Relaxed structures from a DFT study of CH2CNCH adsorbed on Al/Ir-terminated IrAl(110)

They can include metastable forms and reference structures, such as a clean host or a free molecule. Learned potentials proposed many of the starting structures, and made any amorphous part.

A slab (Al32C3H3Ir32N), relaxed in rev-vdW-DF2 with the first 32 atoms held:
71
Lattice="10.4141 0 0 -3.4714 9.8185 0 0 0 22.5" pbc="T T F"
Ir 0.868 1.227 6
Al 3.471 1.227 6
Ir 6.075 1.227 6
Al 8.678 1.227 6
Al 0 3.682 6
Ir 2.603 3.682 6
Al 5.207 3.682 6
Ir 7.81 3.682 6
Ir -0.868 6.136 6
Al 1.736 6.136 6
Ir 4.339 6.136 6
Al 6.943 6.136 6
Al -1.736 8.591 6
Ir 0.868 8.591 6
Al 3.471 8.591 6
Ir 6.075 8.591 6
Al 0 0 8.126
Ir 2.603 0 8.126
Al 5.207 0 8.126
Ir 7.81 0 8.126
Ir -0.868 2.455 8.126
Al 1.736 2.455 8.126
Ir 4.339 2.455 8.126
Al 6.943 2.455 8.126
Al -1.736 4.909 8.126
Ir 0.868 4.909 8.126
Al 3.471 4.909 8.126
Ir 6.075 4.909 8.126
Ir -2.603 7.364 8.126
Al 0 7.364 8.126
Ir 2.603 7.364 8.126
Al 5.207 7.364 8.126
Ir 0.838 1.244 10.205
Ir 6.076 1.225 10.197
Ir 2.579 3.706 10.207
Ir 7.836 3.659 10.205
Ir -0.837 6.121 10.208
Ir 4.338 6.138 10.197
Ir 0.87 8.591 10.197
Ir 6.073 8.591 10.197
Al 3.465 1.232 10.278
Al 8.669 1.214 10.3
Al -0.001 3.681 10.323
Al 5.207 3.681 10.26
Al 6.949 6.132 10.278
Al 1.745 6.15 10.299
Al -1.736 8.591 10.26
Al 3.469 8.587 10.259
Ir 4.352 2.474 12.271
Ir 6.066 4.888 12.27
Ir -2.589 7.382 12.271
Ir 2.624 7.392 12.288
Ir -0.885 9.802 12.27
Ir 4.31 9.776 12.279
Ir -0.862 2.462 12.411
Ir 0.843 4.874 12.42
Al 5.179 0.015 12.526
Al 10.402 0.002 12.508
Al 1.774 2.422 12.482
Al 6.95 2.444 12.507
Al 3.465 4.922 12.499
Al 8.636 4.935 12.483
Al 5.231 7.343 12.527
Al 0.014 7.361 12.499
C -0.733 2.647 14.511
C 0.642 4.593 14.457
H 8.476 0.949 15.041
N -0.005 3.677 15.081
H 1.157 5.321 15.1
C 9.073 1.794 15.382
H 9.184 1.959 16.457

A slab (Al32C3H3Ir32N), relaxed in rev-vdW-DF2 with the first 32 atoms held:
71
Lattice="10.4141 0 0 -3.4714 9.8185 0 0 0 22.5" pbc="T T F"
Ir 0.868 1.227 6
Al 3.471 1.227 6
Ir 6.075 1.227 6
Al 8.678 1.227 6
Al 0 3.682 6
Ir 2.603 3.682 6
Al 5.207 3.682 6
Ir 7.81 3.682 6
Ir -0.868 6.136 6
Al 1.736 6.136 6
Ir 4.339 6.136 6
Al 6.943 6.136 6
Al -1.736 8.591 6
Ir 0.868 8.591 6
Al 3.471 8.591 6
Ir 6.075 8.591 6
Al 0 0 8.126
Ir 2.603 0 8.126
Al 5.207 0 8.126
Ir 7.81 0 8.126
Ir -0.868 2.455 8.126
Al 1.736 2.455 8.126
Ir 4.339 2.455 8.126
Al 6.943 2.455 8.126
Al -1.736 4.909 8.126
Ir 0.868 4.909 8.126
Al 3.471 4.909 8.126
Ir 6.075 4.909 8.126
Ir -2.603 7.364 8.126
Al 0 7.364 8.126
Ir 2.603 7.364 8.126
Al 5.207 7.364 8.126
Ir 0.9 1.215 10.22
Ir 6.067 1.234 10.196
Ir 2.559 3.708 10.234
Ir 7.805 3.676 10.19
Ir -0.868 6.133 10.217
Ir 4.341 6.132 10.202
Ir 0.858 8.623 10.185
Al 3.487 8.601 10.244
Ir 6.104 8.554 10.215
Al 3.471 1.25 10.307
Al 8.682 1.215 10.268
Al -0.002 3.673 10.295
Al 5.19 3.68 10.261
Al 1.752 6.136 10.292
Al 6.934 6.123 10.298
Al -1.742 8.595 10.296
Ir 9.525 2.433 12.279
Ir 4.35 2.485 12.293
Ir 6.034 4.872 12.288
Al 0.131 7.386 12.279
Ir 2.661 7.433 12.262
Ir 4.317 9.808 12.275
Ir 0.86 4.923 12.432
Al 8.592 4.861 12.393
Ir -2.584 7.405 12.394
Ir -0.93 9.773 12.415
Al 5.192 0.044 12.517
Al 10.343 0.008 12.48
Al 1.74 2.443 12.518
Al 3.454 4.936 12.532
Al 6.936 2.425 12.558
Al 5.243 7.361 12.557
C -1.35 7.518 14.067
C -0.013 5.438 14.215
C -1.054 8.921 14.46
N -0.618 6.536 14.583
H -1.905 9.43 14.927
H 0.046 4.684 15.014
H -0.155 9.027 15.083

A slab (Al32C3H3Ir32N), relaxed in rev-vdW-DF2 with the first 32 atoms held:
71
Lattice="10.4141 0 0 -3.4714 9.8185 0 0 0 22.5" pbc="T T F"
Ir 0.868 1.227 6
Al 3.471 1.227 6
Ir 6.075 1.227 6
Al 8.678 1.227 6
Al 0 3.682 6
Ir 2.603 3.682 6
Al 5.207 3.682 6
Ir 7.81 3.682 6
Ir -0.868 6.136 6
Al 1.736 6.136 6
Ir 4.339 6.136 6
Al 6.943 6.136 6
Al -1.736 8.591 6
Ir 0.868 8.591 6
Al 3.471 8.591 6
Ir 6.075 8.591 6
Al 0 0 8.126
Ir 2.603 0 8.126
Al 5.207 0 8.126
Ir 7.81 0 8.126
Ir -0.868 2.455 8.126
Al 1.736 2.455 8.126
Ir 4.339 2.455 8.126
Al 6.943 2.455 8.126
Al -1.736 4.909 8.126
Ir 0.868 4.909 8.126
Al 3.471 4.909 8.126
Ir 6.075 4.909 8.126
Ir -2.603 7.364 8.126
Al 0 7.364 8.126
Ir 2.603 7.364 8.126
Al 5.207 7.364 8.126
Ir 0.868 1.223 10.217
Ir 6.077 1.223 10.202
Ir 7.84 3.644 10.215
Ir 2.593 3.714 10.185
Al 5.223 3.691 10.245
Ir -0.836 6.124 10.22
Ir 4.331 6.143 10.196
Ir 0.823 8.617 10.234
Ir 6.069 8.585 10.189
Al 3.487 1.227 10.292
Al 8.669 1.214 10.298
Al -0.007 3.685 10.296
Al 6.946 6.123 10.268
Al 1.735 6.158 10.307
Al -1.737 8.582 10.295
Al 3.455 8.589 10.261
Al 1.868 2.476 12.279
Ir 4.397 2.523 12.261
Ir 6.053 4.899 12.274
Ir 7.79 7.341 12.279
Ir 2.614 7.394 12.292
Ir 4.299 9.78 12.288
Ir 2.596 0.013 12.431
Ir -0.848 2.495 12.393
Ir 0.805 4.862 12.416
Al 6.857 9.769 12.393
Al 5.19 0.026 12.531
Al 8.608 4.916 12.48
Al 3.457 4.953 12.517
Al 0.005 7.351 12.518
Al 6.979 2.451 12.557
Al 5.201 7.334 12.558
C 0.388 2.607 14.067
C 1.724 0.526 14.214
C 0.683 4.01 14.461
N 1.12 1.625 14.582
H -0.169 4.517 14.929
H -1.688 9.591 15.014
H 1.582 4.118 15.083

A slab (Al32C3H3Ir32N), relaxed in rev-vdW-DF2 with the first 32 atoms held:
71
Lattice="10.4141 0 0 -3.4714 9.8185 0 0 0 22.5" pbc="T T F"
Ir 0.868 1.227 6
Al 3.471 1.227 6
Ir 6.075 1.227 6
Al 8.678 1.227 6
Al 0 3.682 6
Ir 2.603 3.682 6
Al 5.207 3.682 6
Ir 7.81 3.682 6
Ir -0.868 6.136 6
Al 1.736 6.136 6
Ir 4.339 6.136 6
Al 6.943 6.136 6
Al -1.736 8.591 6
Ir 0.868 8.591 6
Al 3.471 8.591 6
Ir 6.075 8.591 6
Al 0 0 8.126
Ir 2.603 0 8.126
Al 5.207 0 8.126
Ir 7.81 0 8.126
Ir -0.868 2.455 8.126
Al 1.736 2.455 8.126
Ir 4.339 2.455 8.126
Al 6.943 2.455 8.126
Al -1.736 4.909 8.126
Ir 0.868 4.909 8.126
Al 3.471 4.909 8.126
Ir 6.075 4.909 8.126
Ir -2.603 7.364 8.126
Al 0 7.364 8.126
Ir 2.603 7.364 8.126
Al 5.207 7.364 8.126
Ir 0.864 1.225 10.194
Ir 6.077 1.224 10.194
Ir 2.582 3.692 10.194
Ir 7.813 3.684 10.2
Ir -0.85 6.118 10.213
Ir 4.316 6.168 10.219
Ir 0.899 8.575 10.211
Ir 6.07 8.593 10.2
Al 3.471 1.232 10.254
Al 8.672 1.221 10.257
Al -0.016 3.673 10.288
Al 5.202 3.692 10.273
Al 1.744 6.127 10.3
Al 6.947 6.132 10.267
Al -1.738 8.588 10.269
Al 3.48 8.597 10.298
Ir 2.619 0.02 12.261
Ir 7.821 0.014 12.289
Ir 4.339 2.44 12.267
Ir 9.516 2.415 12.26
Ir 0.919 4.846 12.345
Ir 6.105 4.916 12.276
Ir 7.812 7.341 12.269
Ir 2.559 7.286 12.425
Al -0.053 7.398 12.421
Al 5.225 0.012 12.462
Al 1.739 2.437 12.509
Al 6.93 2.469 12.508
Al 3.514 4.871 12.515
Al 5.19 7.366 12.509
Al -3.452 9.799 12.517
Al -1.738 4.935 12.832
C 0.326 5.402 14.237
C 1.777 7.277 14.306
H -0.911 3.715 14.775
C -0.786 4.798 14.868
N 0.857 6.51 14.86
H 2.165 8.034 15.005
H -1.173 5.25 15.787

A slab (Al32C3H3Ir32N), relaxed in rev-vdW-DF2 with the first 32 atoms held:
71
Lattice="10.4141 0 0 -3.4714 9.8185 0 0 0 22.5" pbc="T T F"
Ir 0.868 1.227 6
Al 3.471 1.227 6
Ir 6.075 1.227 6
Al 8.678 1.227 6
Al 0 3.682 6
Ir 2.603 3.682 6
Al 5.207 3.682 6
Ir 7.81 3.682 6
Ir -0.868 6.136 6
Al 1.736 6.136 6
Ir 4.339 6.136 6
Al 6.943 6.136 6
Al -1.736 8.591 6
Ir 0.868 8.591 6
Al 3.471 8.591 6
Ir 6.075 8.591 6
Al 0 0 8.126
Ir 2.603 0 8.126
Al 5.207 0 8.126
Ir 7.81 0 8.126
Ir -0.868 2.455 8.126
Al 1.736 2.455 8.126
Ir 4.339 2.455 8.126
Al 6.943 2.455 8.126
Al -1.736 4.909 8.126
Ir 0.868 4.909 8.126
Al 3.471 4.909 8.126
Ir 6.075 4.909 8.126
Ir -2.603 7.364 8.126
Al 0 7.364 8.126
Ir 2.603 7.364 8.126
Al 5.207 7.364 8.126
Ir 0.865 1.227 10.203
Ir 6.072 1.23 10.193
Ir 2.545 3.721 10.242
Ir 7.802 3.673 10.188
Ir -0.849 6.127 10.244
Ir 4.338 6.136 10.204
Ir 6.126 8.549 10.228
Ir 0.874 8.605 10.188
Al 3.472 1.246 10.26
Al 8.674 1.204 10.254
Al -0.014 3.677 10.294
Al 5.19 3.674 10.262
Al 6.942 6.123 10.287
Al 1.744 6.153 10.295
Al -1.73 8.596 10.302
Al 3.49 8.6 10.257
Ir 2.623 0.06 12.285
Ir 9.505 2.405 12.27
Ir 4.317 2.468 12.276
Ir 6.039 4.88 12.279
Ir 2.65 7.413 12.281
Ir 4.341 9.817 12.273
Al 8.58 4.823 12.385
Al 0.086 7.484 12.369
Al 1.722 2.458 12.472
Al 3.467 4.926 12.47
Ir 0.793 4.951 12.489
Ir -2.581 7.344 12.455
Al 5.226 7.376 12.53
Al 6.936 9.808 12.5
Al 5.23 0.047 12.572
Al 6.902 2.42 12.561
C -1.656 7.24 14.223
C -0.041 5.49 14.258
C 0.925 4.517 14.647
N -0.838 6.342 14.82
H 0.577 3.521 14.937
H -1.809 8.107 14.88
H 1.801 4.871 15.201
